Relaxed structures from a DFT study of interstitial O in amorphous In-Zn oxide (In:Zn = 1:5)

They can include metastable forms and reference structures, such as a clean host or a free molecule. Learned potentials proposed many of the starting structures, and made any amorphous part.

A periodic cell (In12O79Zn60, charge -2), relaxed in r2SCAN:
151
Lattice="12.2896 0 0 0 12.2896 0 0 0 12.2896" pbc="T T T"
Zn 6.772 3.26 0.038
Zn 5.653 0.35 0.061
O 3.764 0.606 0.185
O 0.889 8.079 0.363
O 0.386 1.594 0.598
O 7.117 1.434 0.656
O 10.513 7.11 0.669
Zn 11.341 8.871 0.652
O 9.157 9.659 0.739
O 10.135 0.473 0.796
O 5.633 4.586 0.923
Zn 2.391 5.08 1.015
O 6.643 7.253 0.997
O 6.494 11.163 1.179
Zn 4.693 7.726 1.283
Zn 2.785 11.722 1.327
O 2.984 3.259 1.369
Zn 7.881 8.593 1.571
O 8.88 5.116 1.748
O 0.622 5.599 1.69
O 11.757 10.531 1.723
Zn 9.883 11.073 1.816
Zn 11.137 1.61 1.982
Zn 6.971 5.581 1.983
O 3.312 6.589 2.042
Zn 1.486 2.251 2.121
Zn 1.427 7.381 2.062
Zn 7.716 0.366 2.199
Zn 10.212 6.564 2.423
Zn 4.804 3.617 2.453
O 4.826 9.047 2.75
Zn 6.187 10.46 2.939
O 10.798 3.123 3.062
O 2.85 11.278 3.13
O 0.33 0.893 3.174
O 6.776 4.197 3.36
O 7.478 9.024 3.373
O 9.04 11.591 3.426
O 8.135 1.786 3.497
O 4.551 1.91 3.459
In 8.885 3.815 3.514
Zn 0.084 4.917 3.465
O 1.341 8.71 3.453
Zn 3.143 9.366 3.531
Zn 12.039 9.845 3.521
O 10.557 8.586 3.713
O 1.27 3.295 3.781
Zn 3.35 6.126 3.973
Zn 4.189 0.074 4.093
O 10.633 5.741 4.067
O 4.228 4.489 4.244
Zn 5.706 8.084 4.192
Zn 9.094 9.768 4.158
Zn 6.38 1.714 4.305
O 6.022 11.852 4.29
Zn 1.352 12.059 4.286
Zn 11.969 2.435 4.534
O 1.486 5.881 4.646
Zn 9.266 0.74 4.777
In 3.044 2.818 4.804
O 6.806 6.636 4.78
O 3.624 7.871 4.988
Zn 10.899 7.386 5.197
Zn 1.649 7.779 5.158
O 2.789 0.694 5.344
In 6.137 4.713 5.331
O 0.111 10.828 5.265
O 8.4 3.961 5.702
O 10.823 1.51 5.758
O 5.969 9.186 5.926
O 5.905 2.613 5.977
O 8.667 9.783 6.041
O 7.993 0.557 6.203
O 11.577 4.161 6.196
In 7.702 7.88 6.162
Zn 9.845 5.072 6.333
In 6.775 11.146 6.256
O 0.168 7.623 6.375
Zn 11.697 12.252 6.432
O 2.19 3.513 6.583
In 0.934 5.324 6.596
O 9.563 6.986 6.606
Zn 4.234 8.835 6.683
Zn 0.509 9.532 6.719
O 2.536 9.832 6.792
O 5.119 5.538 6.998
Zn 2.745 11.814 6.997
O 4.834 11.814 7.146
In 7.804 2.433 7.16
Zn 5.015 1.426 7.258
Zn 11.047 2.801 7.465
O 1.036 0.537 7.584
Zn 3.634 4.57 7.582
Zn 9.399 10.239 7.769
O 10.672 11.639 7.973
O 2.13 5.662 8.24
O 7.332 7.364 8.203
O 4.001 2.719 8.342
O 7.478 10.659 8.303
In 1.927 2.301 8.368
O 9.495 2.298 8.509
O 10.032 5.003 8.494
O 6.558 1.394 8.597
O 7.105 4.065 8.617
Zn 6.187 5.793 8.568
O 0.421 9.806 8.637
O 4.751 9.079 8.68
Zn 2.385 9.551 8.787
In 9.291 6.897 8.865
O 0.095 3.228 8.957
Zn 6.696 9.026 8.986
Zn 4.743 11.088 8.992
Zn 0.207 11.68 9.007
O 9.827 8.872 9.22
O 2.832 11.464 9.186
Zn 10.023 0.628 9.285
Zn 5.696 2.93 9.402
Zn 7.16 12.165 9.526
Zn 11.633 4.982 9.576
Zn 8.753 3.934 9.661
Zn 11.797 8.651 9.87
Zn 1.865 6.35 10.02
O 2.458 8.211 10.122
O 12.162 6.755 10.188
Zn 4.371 7.928 10.283
O 11.743 0.575 10.396
O 5.522 6.375 10.374
O 2.124 1.957 10.512
O 8.794 12.085 10.587
O 8.652 6 10.723
O 5.654 11.543 10.654
Zn 2.728 0.057 10.85
O 7.254 8.974 10.899
In 0.127 2.531 11.04
In 9.149 9.995 10.97
O 5.131 3.098 11.165
O 11.274 10.022 11.252
O 2.737 5.288 11.404
Zn 7.163 6.999 11.381
O 8.579 3.215 11.477
O 11.413 4.356 11.483
Zn 4.647 5.04 11.526
Zn 8.824 1.311 11.91
Zn 3.421 2.534 11.912
Zn 2.249 9.145 11.853
Zn 5.906 10.02 11.936
O 4.295 8.906 12.057
O 1.771 11.071 12.094
Zn 9.564 4.944 12.196
Zn 12.128 6.241 12.211
In 12.041 11.797 12.265

A periodic cell (In12O79Zn60, charge -2), relaxed in HSE06:
151
Lattice="12.2896 0 0 0 12.2896 0 0 0 12.2896" pbc="T T T"
Zn 6.768 3.241 0.013
Zn 5.642 0.339 0.059
O 3.757 0.607 0.186
O 0.892 8.089 0.364
O 7.116 1.422 0.627
O 0.375 1.589 0.588
O 10.521 7.1 0.685
Zn 11.341 8.868 0.66
O 9.153 9.652 0.73
O 10.132 0.454 0.781
O 5.644 4.567 0.916
Zn 2.417 5.092 1.014
O 6.659 7.254 0.99
O 6.486 11.163 1.188
Zn 4.711 7.742 1.288
Zn 2.764 11.721 1.316
O 2.983 3.264 1.371
Zn 7.892 8.59 1.589
O 8.883 5.078 1.75
O 0.645 5.607 1.692
O 11.768 10.539 1.72
Zn 9.893 11.057 1.811
Zn 11.136 1.585 1.974
Zn 6.979 5.572 1.956
Zn 1.455 7.392 2.047
Zn 1.467 2.281 2.112
O 3.333 6.596 2.051
Zn 7.704 0.358 2.178
Zn 10.237 6.476 2.409
Zn 4.817 3.617 2.471
O 4.832 9.045 2.761
Zn 6.186 10.456 2.948
O 10.717 3.066 3.068
O 2.844 11.28 3.121
O 0.34 0.916 3.168
O 6.759 4.226 3.364
O 7.479 9.025 3.384
O 9.04 11.6 3.408
O 8.068 1.762 3.488
O 4.535 1.919 3.487
In 8.822 3.753 3.492
Zn 0.163 4.974 3.497
O 1.357 8.702 3.456
Zn 3.152 9.375 3.54
Zn 12.061 9.845 3.522
O 10.562 8.64 3.74
O 1.252 3.309 3.785
Zn 3.381 6.142 3.981
Zn 4.163 0.084 4.089
O 10.714 5.766 4.076
Zn 5.712 8.102 4.221
Zn 9.085 9.791 4.174
O 4.223 4.486 4.258
O 5.987 11.83 4.31
Zn 1.355 12.081 4.28
Zn 6.355 1.655 4.369
Zn 11.929 2.455 4.514
O 1.538 5.884 4.691
Zn 9.244 0.748 4.766
In 3.023 2.83 4.8
O 6.797 6.64 4.816
O 3.644 7.885 4.997
Zn 10.911 7.42 5.194
Zn 1.671 7.784 5.165
In 6.128 4.715 5.332
O 0.134 10.845 5.268
O 2.78 0.709 5.352
O 8.407 3.946 5.681
O 10.811 1.504 5.752
O 5.981 9.191 5.95
O 5.906 2.633 5.997
O 8.657 9.782 6.053
O 7.941 0.575 6.172
O 11.585 4.17 6.203
In 7.712 7.883 6.164
Zn 9.851 5.081 6.273
In 6.764 11.144 6.269
O 0.185 7.636 6.37
Zn 11.703 12.264 6.43
O 2.185 3.503 6.583
In 0.938 5.316 6.604
O 9.565 6.984 6.594
Zn 4.244 8.842 6.7
Zn 0.514 9.54 6.723
O 2.541 9.83 6.802
O 5.119 5.52 7.004
Zn 2.744 11.813 6.999
In 7.798 2.44 7.157
O 4.832 11.82 7.156
Zn 5.02 1.43 7.267
Zn 11.04 2.816 7.465
O 1.042 0.544 7.595
Zn 3.628 4.559 7.578
Zn 9.396 10.233 7.777
O 10.674 11.634 7.962
O 2.117 5.642 8.241
O 7.347 7.366 8.196
O 3.981 2.707 8.344
O 7.475 10.667 8.296
In 1.916 2.306 8.37
O 9.486 2.291 8.489
O 10.037 5.007 8.49
O 6.566 1.397 8.595
O 7.1 4.064 8.611
Zn 6.197 5.799 8.56
O 0.413 9.805 8.642
O 4.766 9.081 8.691
Zn 2.373 9.56 8.792
In 9.291 6.887 8.852
O 0.091 3.218 8.965
Zn 6.71 9.028 8.979
Zn 4.729 11.082 8.996
Zn 0.203 11.681 8.999
O 9.818 8.855 9.226
O 2.827 11.463 9.198
Zn 10.026 0.622 9.271
Zn 5.686 2.926 9.387
Zn 7.157 12.163 9.525
Zn 8.75 3.93 9.642
Zn 11.619 4.974 9.593
Zn 11.789 8.644 9.87
Zn 1.871 6.353 10.016
O 2.466 8.213 10.117
O 12.171 6.746 10.195
Zn 4.376 7.938 10.29
O 11.74 0.57 10.399
O 5.53 6.383 10.369
O 2.112 1.968 10.512
O 5.657 11.545 10.65
O 8.8 12.07 10.57
O 8.662 6.003 10.713
Zn 2.708 0.071 10.854
O 7.264 8.984 10.893
In 0.121 2.518 11.037
In 9.153 9.991 10.973
O 5.125 3.101 11.151
O 11.263 10.015 11.255
O 2.757 5.309 11.408
Zn 7.172 7.01 11.367
O 8.582 3.204 11.458
O 11.42 4.336 11.49
Zn 4.663 5.039 11.515
Zn 2.247 9.148 11.841
Zn 8.822 1.295 11.898
Zn 3.42 2.535 11.915
Zn 5.911 10.024 11.926
O 4.297 8.913 12.061
O 1.754 11.076 12.086
Zn 9.559 4.916 12.18
Zn 12.131 6.246 12.217
In 12.028 11.789 12.257
